Relaxed structures: P-3m1 MgAl2C2(10-11) on C2/c GdNbO4(110)

3 cells of MgAl2C2(10-11) on 2 of GdNbO4(110), with [11-2-3] along [1-10]; the film is strained by −0.2% and −4.3% in the plane and +2.2% along its normal. The learned potential PET-MAD placed the film on the substrate, for up to three pairs of terminations. DFT then relaxed up to 6 Å on each side of the interface, with the rest of the substrate held and the rest of the film rigid, and the same atoms of each slab alone.

The interface (42 Al, 42 C, 16 Gd, 21 Mg, 16 Nb and 64 O atoms), relaxed in r2SCAN+rVV10:
201
Lattice="-2.3486 6.1138 0 -7.8414 -6.1138 0 0 0 50.4" pbc="T T F"
O -6.197 -0.032 6.654
O -1.101 -0.032 6.654
Gd -7.646 -1.77 7.12
Gd -2.551 -1.77 7.12
O -6.821 -3.855 7.231
O -4.074 2.259 7.231
O -6.539 2.837 7.565
O -1.444 2.837 7.565
Nb -7.978 -5.205 7.901
Nb -5.232 0.909 7.901
O -8.979 -0.415 8.23
O -3.884 -0.415 8.23
O -6.532 -1.724 8.905
O -3.785 4.39 8.905
Nb -5.327 -3.182 9.076
Nb -2.581 2.932 9.076
O -6.339 1.056 9.49
O -1.244 1.056 9.49
O -6.493 -4.421 9.947
O -3.746 1.692 9.947
O -9.238 -2.451 10.301
O -4.143 -2.451 10.301
Gd -7.935 -0.452 10.348
Gd -2.84 -0.452 10.348
Gd -8.106 -4.032 11.549
Gd -5.359 2.081 11.549
O -6.803 -2.061 11.584
O -4.057 4.053 11.584
O -9.518 -0.102 11.982
O -4.423 -0.102 11.982
O -6.97 0.532 12.288
O -1.875 0.533 12.288
Nb -5.573 -1.406 12.796
Nb -2.827 4.708 12.796
O -4.38 -2.799 13.057
O -1.633 3.314 13.057
O -6.966 -4.013 13.554
O -4.219 2.101 13.554
Nb -8.121 0.708 13.815
Nb -3.026 0.708 13.815
O -6.724 -1.231 14.323
O -1.629 -1.231 14.323
O -9.271 -0.596 14.629
O -4.176 -0.596 14.629
Gd -8.32 -2.781 15.08
O -6.927 1.371 15.067
O -1.832 1.371 15.067
Gd -5.573 3.333 15.08
O -7.165 -4.375 16.326
Gd -5.772 -0.223 16.313
Gd -0.677 -0.223 16.313
O -4.418 1.738 16.326
O -4.82 -2.408 16.765
O -2.074 3.706 16.765
O -7.368 -1.773 17.071
O -4.621 4.34 17.071
Nb -5.971 -3.712 17.579
Nb -3.225 2.402 17.579
O -7.126 1.009 17.84
O -2.031 1.009 17.84
O -9.712 -0.205 18.337
O -4.617 -0.205 18.337
Nb -8.518 -1.598 18.598
Nb -3.424 -1.598 18.598
O -7.122 -3.537 19.106
O -4.375 2.577 19.106
O -4.574 -2.902 19.412
O -1.828 3.212 19.412
O -2.224 -0.943 19.844
Gd -5.986 1.035 19.836
O -7.341 -0.938 19.871
Gd -0.877 1.029 19.878
O -4.845 -0.595 21.022
Gd -6.163 -2.554 21.115
O -9.892 -0.601 21.059
Gd -3.369 3.561 21.098
O -2.491 1.408 21.508
O -7.502 1.387 21.619
O -5.001 2.034 21.823
O -7.739 -4.063 21.88
Nb -3.674 0.123 22.239
Nb -8.702 0.05 22.319
O -2.422 -1.237 22.543
O -7.456 -1.297 22.663
O -4.943 -2.566 23.164
O -2.174 3.56 23.205
Nb -6.114 2.125 23.388
Nb -8.686 -3.867 23.576
O -7.489 -5.823 23.756
O -4.75 0.308 23.76
O -7.253 0.889 24.385
Gd -3.618 4.91 24.393
O -1.942 1.024 24.521
Gd -6.21 -1.241 24.615
O -4.96 2.963 24.599
O -7.549 -3.107 24.808
Al -7.701 1.011 26.219
Al -5.069 2.921 26.424
Mg -1.936 1.157 26.629
C -2.003 -1.366 26.929
C -7.134 -5.436 27.043
C -4.618 -3.41 26.977
Mg -7.149 -3.169 26.953
C -6.528 -0.534 27.006
Al -2.458 5.085 26.956
Mg -4.268 -0.913 27.262
C -3.994 1.471 27.38
C -9.211 -2.539 27.466
Al -8.17 -0.89 28.034
Al -5.815 1.094 27.984
Al -3.11 2.995 28.154
Al -4.88 -3.076 28.945
Al -7.449 -5.101 28.989
Al -2.168 -1.036 28.994
C -6.642 -3.427 29.75
C -4.02 -1.401 29.691
C -1.382 0.612 29.755
Mg -3.732 1.009 29.848
Mg -8.885 -2.958 29.857
Mg -6.293 -0.965 30.032
C -8.562 -0.542 29.988
C -6.02 1.471 29.956
C -3.39 3.533 30.023
Al -7.828 1.168 30.676
Al -5.221 3.165 30.655
Al -2.572 5.234 30.684
Al -6.853 -3.079 31.704
Al -4.208 -1.038 31.697
Al -1.618 1.011 31.681
C -8.666 -3.412 32.386
C -6.052 -1.374 32.386
C -3.438 0.664 32.386
Mg -8.35 -0.948 32.518
Mg -5.736 1.09 32.518
Mg -3.122 3.128 32.518
C -8.033 1.515 32.649
C -5.419 3.553 32.649
C -2.805 5.591 32.649
Al -7.505 -4.947 33.35
Al -4.891 -2.909 33.35
Al -2.278 -0.871 33.35
Al -8.897 -3.043 34.343
Al -6.284 -1.005 34.343
Al -3.67 1.033 34.343
C -8.104 -1.355 35.044
C -5.49 0.683 35.044
C -2.877 2.721 35.044
Mg -7.788 1.11 35.175
Mg -5.174 3.148 35.175
Mg -2.561 5.186 35.175
C -7.736 -4.579 35.307
C -5.122 -2.541 35.307
C -2.509 -0.503 35.307
Al -6.944 -2.889 36.007
Al -4.33 -0.851 36.007
Al -1.716 1.187 36.007
Al -8.336 -0.985 37.001
Al -5.722 1.053 37.001
Al -3.108 3.091 37.001
C -7.543 0.703 37.702
C -4.929 2.741 37.702
C -2.315 4.779 37.702
Mg -7.492 -4.984 37.833
Mg -4.878 -2.946 37.833
Mg -2.264 -0.908 37.833
C -7.175 -2.521 37.964
C -4.561 -0.483 37.964
C -1.947 1.555 37.964
Al -8.996 -2.869 38.665
Al -6.382 -0.831 38.665
Al -3.768 1.207 38.665
Al -7.76 1.071 39.662
Al -5.146 3.109 39.662
Al -2.532 5.147 39.662
C -7.24 -5.379 40.324
C -4.626 -3.341 40.324
C -2.012 -1.303 40.324
Mg -6.926 -2.916 40.456
Mg -4.312 -0.879 40.456
Mg -1.698 1.159 40.456
C -9.221 -2.492 40.628
C -6.607 -0.454 40.628
C -3.994 1.584 40.628
Al -8.414 -0.811 41.362
Al -5.8 1.227 41.362
Al -3.187 3.265 41.362
Al -7.498 -4.946 42.254
Al -4.884 -2.908 42.254
Al -2.271 -0.87 42.254
C -6.656 -3.325 43.004
C -4.043 -1.287 43.004
C -1.429 0.751 43.004
Mg -8.918 -2.983 43.29
Mg -6.304 -0.945 43.29
C -8.635 -0.409 43.34
Mg -3.69 1.093 43.29
C -6.021 1.629 43.34
C -3.407 3.667 43.34
Al -7.886 1.338 43.811
Al -5.272 3.376 43.811
Al -2.659 5.414 43.811

The strained slab of P-3m1 MgAl2C2(10-11) alone (42 Al, 42 C and 21 Mg atoms), relaxed in r2SCAN+rVV10:
105
Lattice="-2.3486 6.1138 0 -7.8414 -6.1138 0 0 0 30.72" pbc="T T F"
Al -7.669 0.877 6.714
Al -5.055 2.915 6.715
Al -2.441 4.953 6.715
C -7.19 -5.523 7.192
C -4.577 -3.486 7.192
C -1.963 -1.448 7.192
Mg -6.904 -2.949 7.251
Mg -4.29 -0.911 7.251
Mg -1.676 1.127 7.251
C -9.163 -2.616 7.524
C -6.549 -0.577 7.525
C -3.936 1.46 7.524
Al -8.327 -0.986 8.265
Al -5.713 1.052 8.265
Al -3.1 3.09 8.265
Al -7.411 -5.124 9.175
Al -4.797 -3.086 9.175
Al -2.183 -1.048 9.175
C -6.604 -3.448 9.909
C -3.99 -1.41 9.909
C -1.377 0.628 9.91
Mg -8.899 -3.023 10.079
Mg -6.285 -0.985 10.079
Mg -3.671 1.053 10.079
C -8.585 -0.554 10.194
C -5.971 1.484 10.194
C -3.357 3.522 10.194
Al -7.798 1.144 10.867
Al -5.184 3.182 10.867
Al -2.57 5.22 10.867
Al -6.825 -3.074 11.875
Al -4.212 -1.036 11.875
Al -1.598 1.002 11.875
C -8.649 -3.415 12.569
C -6.035 -1.377 12.569
C -3.421 0.661 12.569
Mg -8.333 -0.951 12.7
Mg -5.719 1.088 12.7
Mg -3.105 3.125 12.7
C -8.016 1.513 12.832
C -5.402 3.551 12.832
C -2.788 5.588 12.832
Al -7.488 -4.95 13.532
Al -4.875 -2.912 13.532
Al -2.261 -0.874 13.532
Al -8.88 -3.046 14.526
Al -6.267 -1.008 14.526
Al -3.653 1.03 14.526
C -8.087 -1.357 15.227
C -5.473 0.681 15.227
C -2.86 2.719 15.227
Mg -7.771 1.107 15.358
Mg -5.157 3.145 15.358
Mg -2.544 5.183 15.358
C -7.719 -4.581 15.49
C -5.106 -2.543 15.49
C -2.492 -0.505 15.49
Al -6.927 -2.892 16.19
Al -4.313 -0.854 16.19
Al -1.699 1.184 16.19
Al -8.319 -0.988 17.183
Al -5.705 1.05 17.183
Al -3.091 3.088 17.183
C -7.526 0.701 17.884
C -4.912 2.739 17.884
C -2.298 4.777 17.884
Mg -7.475 -4.987 18.015
Mg -4.861 -2.949 18.015
Mg -2.247 -0.911 18.015
C -7.158 -2.523 18.147
C -4.544 -0.486 18.147
C -1.93 1.552 18.147
Al -8.979 -2.872 18.847
Al -6.365 -0.834 18.847
Al -3.752 1.204 18.847
Al -7.743 1.069 19.845
Al -5.129 3.107 19.845
Al -2.515 5.145 19.845
C -7.223 -5.382 20.507
C -4.609 -3.344 20.507
C -1.995 -1.306 20.507
Mg -6.909 -2.919 20.639
Mg -4.295 -0.881 20.639
Mg -1.681 1.157 20.639
C -9.204 -2.494 20.811
C -6.59 -0.457 20.811
C -3.977 1.581 20.811
Al -8.397 -0.813 21.545
Al -5.783 1.225 21.545
Al -3.17 3.263 21.545
Al -7.481 -4.948 22.437
Al -4.868 -2.91 22.437
Al -2.254 -0.873 22.437
C -6.639 -3.328 23.187
C -4.026 -1.29 23.187
C -1.412 0.748 23.187
Mg -8.901 -2.985 23.472
Mg -6.287 -0.947 23.472
C -8.618 -0.411 23.522
Mg -3.673 1.091 23.472
C -6.004 1.627 23.522
C -3.39 3.665 23.522
Al -7.869 1.335 23.994
Al -5.255 3.373 23.994
Al -2.642 5.411 23.994
